Relaxed structures: I4/m CsAgO(110) on F-43m AlP(110)

3 cells of CsAgO(110) on 6 of AlP(110), with [1-1-1] along [1-10]; the film is strained by −0.1% and −4.0% in the plane and +1.8% along its normal. The learned potential PET-MAD placed the film on the substrate, for up to three pairs of terminations. DFT then relaxed up to 6 Å on each side of the interface, with the rest of the substrate held and the rest of the film rigid, and the same atoms of each slab alone.

The interface (36 Ag, 60 Al, 36 Cs, 36 O and 60 P atoms), relaxed in r2SCAN+rVV10:
228
Lattice="7.7267 0 0 0 16.3908 0 0 0 53.76" pbc="T T F"
P 3.858 1.223 6.698
P 7.722 1.223 6.698
P 3.858 6.686 6.698
P 7.722 6.686 6.698
P 3.858 12.15 6.698
P 7.722 12.15 6.698
Al 1.927 2.326 7.305
Al 5.791 2.326 7.305
Al 1.927 7.79 7.305
Al 5.791 7.79 7.305
Al 1.927 13.253 7.305
Al 5.791 13.253 7.305
Al 3.863 0.003 8.72
Al 7.726 0.003 8.72
Al 3.863 5.466 8.72
Al 7.726 5.466 8.72
Al 3.863 10.93 8.72
Al 7.726 10.93 8.72
P 1.93 4.099 8.815
P 5.793 4.099 8.815
P 1.93 9.562 8.815
P 5.793 9.562 8.815
P 1.93 15.026 8.815
P 5.793 15.026 8.815
P 0 1.342 10.713
P 3.863 1.342 10.713
P 0 6.806 10.713
P 3.863 6.806 10.713
P 0 12.269 10.713
P 3.863 12.269 10.713
Al 1.933 2.717 10.752
Al 5.796 2.717 10.752
Al 1.933 8.181 10.752
Al 5.796 8.181 10.752
Al 1.933 13.644 10.752
Al 5.796 13.644 10.752
Al 0 0 12.66
Al 3.863 0 12.66
P 1.932 4.098 12.66
P 5.795 4.098 12.66
Al 0 5.464 12.66
Al 3.863 5.464 12.66
P 1.932 9.561 12.66
P 5.795 9.561 12.66
Al 0 10.927 12.66
Al 3.863 10.927 12.66
P 1.932 15.025 12.66
P 5.795 15.025 12.66
P 0 1.366 14.592
P 3.863 1.366 14.592
Al 1.932 2.732 14.592
Al 5.795 2.732 14.592
P 0 6.83 14.592
P 3.863 6.83 14.592
Al 1.932 8.195 14.592
Al 5.795 8.195 14.592
P 0 12.293 14.592
P 3.863 12.293 14.592
Al 1.932 13.659 14.592
Al 5.795 13.659 14.592
Al 0 0 16.523
Al 3.863 0 16.523
P 1.932 4.098 16.523
P 5.795 4.098 16.523
Al 0 5.464 16.523
Al 3.863 5.464 16.523
P 1.932 9.561 16.523
P 5.795 9.561 16.523
Al 0 10.927 16.523
Al 3.863 10.927 16.523
P 1.932 15.025 16.523
P 5.795 15.025 16.523
P 0 1.366 18.455
P 3.863 1.366 18.455
Al 1.932 2.732 18.455
Al 5.795 2.732 18.455
P 0 6.83 18.455
P 3.863 6.83 18.455
Al 1.932 8.195 18.455
Al 5.795 8.195 18.455
P 0 12.293 18.455
P 3.863 12.293 18.455
Al 1.932 13.659 18.455
Al 5.795 13.659 18.455
P 1.936 4.054 20.42
P 5.789 4.062 20.413
Al 0 5.437 20.371
Al 3.859 5.446 20.373
P 1.927 9.552 20.396
P 5.799 9.556 20.393
Al 0.001 10.94 20.423
Al 3.86 10.926 20.379
P 1.929 14.996 20.421
P 5.796 14.997 20.419
Al 0.003 16.38 20.383
Al 3.864 16.382 20.425
P 0.013 1.373 22.341
P 7.719 6.832 22.305
P 3.853 6.853 22.296
P 3.842 12.3 22.335
P 3.888 1.306 22.44
Al 1.981 2.716 22.416
Al 5.786 2.724 22.401
Al 1.905 8.214 22.368
Al 5.79 8.224 22.368
P 7.718 12.25 22.428
Al 5.803 13.644 22.4
Al 1.902 13.675 22.425
Al 0.063 5.095 23.847
Al 3.809 10.484 23.794
Al 7.723 15.982 23.845
Al 3.896 5.157 23.879
Al 7.647 10.648 24.206
Al 3.908 16.093 24.226
P 1.992 3.982 24.425
P 5.835 4.006 24.385
P 1.875 9.396 24.395
P 5.711 9.371 24.411
P 5.834 14.818 24.442
P 1.924 14.886 24.456
Cs 3.838 12.757 26.974
Cs 1.165 1.823 27.157
Cs 6.446 7.22 27.199
Ag 7.236 10.847 27.281
Ag 4.487 16.319 27.274
O 6.391 0.595 27.446
O 5.341 10.188 27.546
O 1.391 11.543 27.458
Cs 0.093 14.321 27.479
O 2.632 15.58 27.539
Ag 1.981 5.341 27.561
O 3.896 6.067 27.57
Cs 2.814 8.848 27.627
Cs 5.179 3.388 27.67
O 0.069 4.609 27.659
Ag 6.427 0.579 29.502
Ag 1.343 11.549 29.513
Ag 3.92 6.079 29.62
Ag 5.423 10.122 29.578
Ag 2.781 15.527 29.571
Ag 0.172 4.567 29.685
O 6.537 0.617 31.556
O 5.381 10.003 31.632
Ag 7.26 10.781 31.632
O 1.406 11.568 31.568
O 2.783 15.447 31.626
Ag 4.66 16.229 31.622
O 0.212 4.516 31.737
Ag 2.088 5.307 31.707
O 3.965 6.1 31.673
Cs 1.451 1.768 31.817
Cs 5.294 3.398 31.823
Cs 6.602 7.231 31.817
Cs 2.719 8.861 31.823
Cs 4.027 12.695 31.817
Cs 0.143 14.325 31.823
Cs 6.582 0.675 34.649
Cs 0.168 4.51 34.644
Cs 4.006 6.139 34.649
Cs 5.319 9.973 34.644
Cs 1.431 11.602 34.649
Cs 2.744 15.437 34.644
O 1.504 1.797 34.817
Ag 3.375 2.596 34.821
O 5.25 3.391 34.828
O 6.655 7.261 34.817
Ag 0.8 8.06 34.821
O 2.674 8.855 34.828
O 4.079 12.724 34.817
Ag 5.951 13.524 34.821
O 0.098 14.318 34.828
Ag 1.491 1.785 36.867
Ag 5.256 3.385 36.88
Ag 6.642 7.248 36.867
Ag 2.68 8.848 36.88
Ag 4.066 12.712 36.867
Ag 0.105 14.312 36.88
O 1.496 1.787 38.917
Ag 3.369 2.583 38.928
O 5.243 3.378 38.931
O 6.648 7.251 38.917
Ag 0.794 8.046 38.928
O 2.667 8.842 38.931
O 4.072 12.714 38.917
Ag 5.945 13.51 38.928
O 0.092 14.306 38.931
Cs 6.582 0.666 39.104
Cs 0.163 4.5 39.098
Cs 4.006 6.129 39.104
Cs 5.315 9.963 39.098
Cs 1.431 11.593 39.104
Cs 2.739 15.427 39.098
Cs 1.456 1.778 41.926
Cs 5.294 3.407 41.931
Cs 6.607 7.242 41.926
Cs 2.718 8.871 41.931
Cs 4.032 12.705 41.926
Cs 0.143 14.334 41.931
O 6.537 0.659 42.11
O 0.216 4.529 42.099
Ag 2.087 5.328 42.103
O 3.962 6.123 42.11
O 5.367 9.993 42.099
Ag 7.238 10.792 42.103
O 1.386 11.586 42.11
O 2.792 15.456 42.099
Ag 4.663 16.255 42.103
Ag 6.566 0.663 44.16
Ag 0.182 4.534 44.153
Ag 3.99 6.126 44.16
Ag 5.333 9.998 44.153
Ag 1.415 11.59 44.16
Ag 2.757 15.461 44.153
O 6.551 0.639 46.203
O 0.183 4.567 46.197
Ag 2.078 5.336 46.213
O 3.975 6.103 46.203
O 5.334 10.03 46.197
Ag 7.229 10.8 46.213
O 1.399 11.566 46.203
O 2.758 15.494 46.197
Ag 4.654 16.263 46.213
Cs 1.351 1.765 46.669
Cs 5.389 3.439 46.661
Cs 6.502 7.229 46.669
Cs 2.813 8.902 46.661
Cs 3.926 12.693 46.669
Cs 0.238 14.366 46.661

The strained slab of I4/m CsAgO(110) alone (36 Ag, 36 Cs and 36 O atoms), relaxed in r2SCAN+rVV10:
108
Lattice="7.7267 0 0 0 16.3908 0 0 0 33.6" pbc="T T F"
Cs 1.309 1.686 7.093
Cs 5.35 3.357 7.137
Cs 6.463 7.149 7.103
Cs 2.781 8.821 7.123
Cs 3.886 12.614 7.099
Cs 0.199 14.281 7.146
O 6.512 0.559 7.475
O 0.155 4.491 7.476
Ag 2.046 5.257 7.463
O 3.936 6.023 7.477
O 5.309 9.956 7.474
Ag 7.201 10.718 7.463
O 1.365 11.481 7.478
O 2.731 15.42 7.474
Ag 4.621 16.185 7.461
Ag 6.516 0.566 9.524
Ag 0.168 4.465 9.524
Ag 3.94 6.03 9.526
Ag 5.319 9.93 9.523
Ag 1.367 11.489 9.527
Ag 2.744 15.394 9.523
O 6.516 0.563 11.575
O 0.182 4.45 11.575
Ag 2.061 5.238 11.574
O 3.94 6.026 11.577
O 5.333 9.914 11.573
Ag 7.212 10.702 11.574
O 1.364 11.49 11.577
O 2.758 15.378 11.573
Ag 4.638 16.165 11.572
Cs 1.429 1.693 11.766
Cs 5.272 3.323 11.772
Cs 6.58 7.156 11.766
Cs 2.696 8.786 11.772
Cs 4.005 12.62 11.766
Cs 0.121 14.25 11.772
Cs 6.56 0.6 14.598
Cs 0.146 4.435 14.594
Cs 3.984 6.064 14.598
Cs 5.297 9.898 14.594
Cs 1.408 11.527 14.598
Cs 2.722 15.362 14.594
O 1.482 1.722 14.767
Ag 3.353 2.521 14.771
O 5.227 3.316 14.778
O 6.633 7.186 14.767
Ag 0.777 7.985 14.771
O 2.652 8.78 14.778
O 4.057 12.649 14.767
Ag 5.929 13.449 14.771
O 0.076 14.243 14.778
Ag 1.468 1.71 16.817
Ag 5.234 3.31 16.829
Ag 6.62 7.173 16.817
Ag 2.658 8.773 16.829
Ag 4.044 12.637 16.817
Ag 0.083 14.237 16.829
O 1.474 1.712 18.867
Ag 3.347 2.508 18.878
O 5.221 3.304 18.88
O 6.625 7.176 18.867
Ag 0.771 7.971 18.878
O 2.645 8.767 18.88
O 4.05 12.639 18.867
Ag 5.923 13.435 18.878
O 0.069 14.231 18.88
Cs 0.141 4.425 19.048
Cs 5.292 9.888 19.048
Cs 2.717 15.352 19.048
Cs 6.56 0.591 19.054
Cs 3.984 6.054 19.054
Cs 1.409 11.518 19.054
Cs 1.434 1.703 21.875
Cs 5.272 3.332 21.88
Cs 6.585 7.167 21.875
Cs 2.696 8.796 21.88
Cs 4.009 12.63 21.875
Cs 0.121 14.259 21.88
O 0.194 4.454 22.049
O 5.345 9.918 22.049
O 2.77 15.381 22.049
O 6.515 0.584 22.06
Ag 2.065 5.253 22.052
O 3.94 6.048 22.06
Ag 7.216 10.717 22.052
O 1.364 11.511 22.06
Ag 4.641 16.18 22.052
Ag 6.543 0.588 24.11
Ag 0.159 4.459 24.102
Ag 3.968 6.051 24.11
Ag 5.311 9.922 24.102
Ag 1.392 11.515 24.11
Ag 2.735 15.386 24.102
O 0.161 4.492 26.147
O 5.312 9.956 26.147
O 2.736 15.419 26.147
O 6.528 0.564 26.152
Ag 2.056 5.261 26.162
O 3.953 6.027 26.152
Ag 7.207 10.725 26.162
O 1.377 11.491 26.152
Ag 4.631 16.188 26.162
Cs 1.329 1.69 26.619
Cs 5.367 3.364 26.611
Cs 6.48 7.154 26.619
Cs 2.791 8.827 26.611
Cs 3.904 12.618 26.619
Cs 0.216 14.291 26.611
